Relaxed surfaces of CoFeMnNiB4 (Pmm2)

Miller indices refer to the conventional cell with roughly a = 2.9 Å, b = 3.0 Å, c = 7.4 Å. A slab's termination, or an adsorbate's site, needn't be the most stable one. Unless it was free, the lattice is the bulk crystal's, which may come from another functional.

A (111) slab (24 B, 6 Co, 6 Fe, 6 Mn and 6 Ni atoms, net moment 10.3 μB), relaxed in r2SCAN with the first 16 atoms held:
48
Lattice="4.161 0 0 2.0561 7.6476 0 0 0 25.0161" pbc="T T F"
B 2.129 6.472 11.144
B 1.101 2.688 11.155
Ni 3.182 3.192 11.298
Co 4.21 6.962 11.282
Mn 4.234 0.874 11.723
Fe 5.262 4.686 11.72
B 2.154 1.369 11.863
B 3.182 5.218 11.87
B 4.234 5.906 13.146
B 3.206 2.123 13.157
Ni 1.126 2.626 13.3
Co 2.154 6.396 13.284
Mn 2.178 0.308 13.725
Fe 3.206 4.121 13.722
B 4.258 0.803 13.865
B 5.286 4.652 13.872
B 1.094 3.867 7.189
B 2.042 7.504 7.181
Ni 3.211 4.265 7.329
Co 2.13 0.403 7.496
Mn 4.24 1.936 7.619
B 2.127 2.549 7.638
B 3.172 6.264 7.695
Fe 5.296 5.774 7.792
B 3.161 3.246 9.075
B 4.174 6.929 9.132
Ni 1.094 3.715 9.32
Co 2.12 7.586 9.32
Mn 2.143 1.432 9.682
Fe 3.14 5.239 9.724
B 4.209 1.988 9.864
B 5.241 5.729 9.877
B 2.174 5.334 15.141
B 1.146 1.553 15.153
Ni 3.235 2.061 15.284
Co 4.24 5.87 15.388
Fe 1.136 3.553 15.692
Mn 2.162 7.415 15.714
B 2.209 0.309 15.909
B 3.231 4.064 15.879
Co 2.166 5.325 17.213
B 3.232 0.972 17.302
Ni 1.142 1.482 17.322
B 4.282 4.705 17.266
Fe 3.231 3.005 17.693
B 1.203 3.467 17.808
Mn 4.228 6.805 17.826
B 2.166 7.344 17.837

A (110) slab (20 B, 5 Co, 5 Fe, 5 Mn and 5 Ni atoms, net moment 9.1 μB), relaxed in r2SCAN with the first 16 atoms held:
40
Lattice="4.161 0 0 0 7.3592 0 0 0 23.6416" pbc="T T F"
B 3.157 4.264 10.261
Ni 1.077 4.787 10.261
Fe 3.157 6.34 10.261
B 1.077 6.893 10.261
B 2.129 0.542 11.301
Co 0.049 1.052 11.301
Mn 2.129 2.673 11.301
B 0.049 3.187 11.301
B 1.101 4.264 12.341
Ni 3.182 4.787 12.341
Fe 1.101 6.34 12.341
B 3.182 6.893 12.341
B 0.073 0.542 13.381
Co 2.154 1.052 13.381
Mn 0.073 2.673 13.381
B 2.154 3.187 13.381
Mn 2.144 2.638 7.071
B 0.056 3.212 7.139
B 2.056 0.506 7.171
Co 0.033 1.122 7.337
B 1.089 4.301 8
B 3.172 6.818 8.029
Ni 3.189 4.755 8.139
Fe 1.128 6.353 8.213
B 0.013 0.475 9.221
Co 2.129 1.147 9.247
Mn 0.052 2.681 9.231
B 2.108 3.287 9.192
Ni 1.125 4.759 14.359
Fe 3.211 6.318 14.374
B 1.147 6.856 14.401
B 3.215 4.224 14.46
Co 0.067 1.07 15.352
Mn 2.124 2.629 15.541
B 2.186 0.482 15.569
B 0.083 3.203 15.635
Ni 3.17 4.777 16.424
Fe 1.107 6.323 16.408
B 3.243 6.79 16.444
B 1.103 4.32 16.491

A (001) slab (8 B, 2 Co, 2 Fe, 2 Mn and 2 Ni atoms, net moment 2 μB), relaxed in r2SCAN with the first 8 atoms held:
16
Lattice="2.925 0 0 0 2.9594 0 0 0 27.4455" pbc="T T F"
Mn 1.462 1.48 10.832
B 0 0 11.346
B 0 1.48 12.423
Ni 1.462 0 12.946
Fe 0 1.48 14.499
B 1.462 0 15.052
B 1.462 1.48 16.06
Co 0 0 16.57
Fe 0 1.48 7.126
B 1.462 0 7.571
B 1.462 1.48 8.6
Co 0 0 9.242
Mn 1.462 1.48 18.193
B 0 0 18.747
B 0 1.48 19.819
Ni 1.462 0 20.234

A (112) slab (24 B, 6 Co, 6 Fe, 6 Mn and 6 Ni atoms, net moment 11.7 μB), relaxed in r2SCAN with the first 18 atoms held:
48
Lattice="4.161 0 0 -0.0487 8.454 0 0 0 24.6287" pbc="T T F"
B 1.077 4.465 10.245
B 1.101 1.152 10.762
Mn 0.024 7.709 10.884
Ni 3.182 1.608 11.02
B 2.105 8.157 11.137
B 2.129 4.831 11.647
Fe 1.101 2.96 11.784
Co 0.049 5.274 11.897
B 3.182 3.441 12.056
B 3.206 0.128 12.573
Mn 2.129 6.685 12.695
Ni 1.126 0.584 12.83
B 0.049 7.133 12.948
B 0.073 3.807 13.458
Fe 3.206 1.936 13.595
Co 2.154 4.25 13.708
B 1.126 2.417 13.867
B 1.101 7.558 14.384
Mn 0.078 1.204 7.184
B 1.068 3.261 7.202
Ni 3.22 3.617 7.422
B 2.103 1.942 7.488
B 2.013 6.798 8.024
Fe 1.105 4.966 8.236
B 3.15 5.471 8.256
Co -0.004 7.274 8.436
Mn 2.142 0.262 8.885
B 3.166 2.203 8.919
B 0.048 0.766 9.335
Ni 1.093 2.6 9.266
B -0.007 5.787 9.802
Fe 3.142 3.987 9.98
Co 2.113 6.349 10.105
Mn 0.074 5.662 14.491
Ni 3.184 8.004 14.618
B 2.17 6.133 14.781
Fe 1.129 0.904 15.328
B 2.176 2.763 15.264
B 3.241 1.355 15.664
Co 0.106 3.253 15.746
B 3.2 6.503 16.282
Mn 2.15 4.645 16.405
Ni 1.106 6.986 16.445
B 0.079 5.165 16.559
B 0.138 1.664 17.117
Co 2.15 2.163 17.168
Fe 3.202 8.35 17.182
B 1.202 0.34 17.409

A (110) slab (40 B, 10 Co, 10 Fe, 10 Mn and 10 Ni atoms, net moment 20 μB), relaxed in r2SCAN:
80
Lattice="4.161 0 0 0 14.7184 0 0 0 24.6817" pbc="T T F"
Mn 2.143 2.613 7.089
B 2.041 0.479 7.209
B 0.053 3.197 7.174
Co 0.036 1.112 7.373
B 1.083 4.259 8.047
B 3.177 14.183 8.066
Ni 3.169 4.743 8.166
Fe 1.076 6.312 8.214
B 3.105 6.783 8.216
B 1.113 11.765 8.189
Ni 3.217 12.159 8.218
Fe 1.14 13.741 8.303
B 2.128 10.579 8.979
B 0.018 7.843 9.064
Mn 0.082 10.006 9.075
B 2.099 3.282 9.244
B 0.005 0.481 9.269
Co 2.115 1.161 9.293
Mn 0.035 2.686 9.277
Co 2.135 8.421 9.282
B 1.063 6.846 10.23
B 3.159 11.621 10.165
B 3.145 4.254 10.324
Ni 1.055 4.764 10.301
Fe 3.157 6.304 10.282
Ni 1.083 12.141 10.299
Fe 3.126 13.718 10.269
B 1.08 14.228 10.299
Co 0.071 8.455 11.148
Mn 2.153 10.031 11.231
B 0.047 10.582 11.245
Co 0.058 1.066 11.296
B 2.13 7.866 11.282
B 2.118 0.571 11.364
Mn 2.133 2.681 11.372
B 0.042 3.197 11.365
Fe 1.079 6.359 12.31
B 3.17 6.892 12.344
B 1.094 11.624 12.315
Ni 3.178 12.151 12.294
B 3.194 14.252 12.338
B 1.108 4.265 12.367
Ni 3.185 4.792 12.388
Fe 1.123 13.718 12.372
B 0.084 7.93 13.318
Mn 0.069 10.041 13.31
B 2.16 10.556 13.317
B 0.073 0.507 13.4
B 2.155 3.223 13.436
Co 2.144 8.425 13.386
Co 2.131 1.096 13.534
Mn 0.049 2.671 13.451
Ni 1.119 4.782 14.383
Fe 3.237 6.358 14.413
B 1.122 6.869 14.382
B 3.218 11.614 14.358
Ni 1.147 12.123 14.381
Fe 3.206 13.663 14.4
B 3.204 4.261 14.517
B 1.139 14.205 14.452
Co 0.067 1.062 15.399
B 2.197 7.841 15.413
Co 0.087 8.52 15.389
Mn 2.167 10.046 15.405
B 0.103 10.641 15.437
B 2.185 0.484 15.617
Mn 2.12 2.647 15.607
B 0.074 3.22 15.702
Fe 1.062 6.382 16.379
B 1.089 4.406 16.493
Ni 3.146 4.799 16.463
Ni 3.194 12.103 16.516
Fe 1.126 13.671 16.468
B 3.258 14.142 16.466
B 3.186 6.824 16.616
B 1.12 11.618 16.635
Co 2.166 8.472 17.309
B 0.161 7.839 17.473
B 2.149 10.557 17.508
Mn 0.059 9.972 17.592
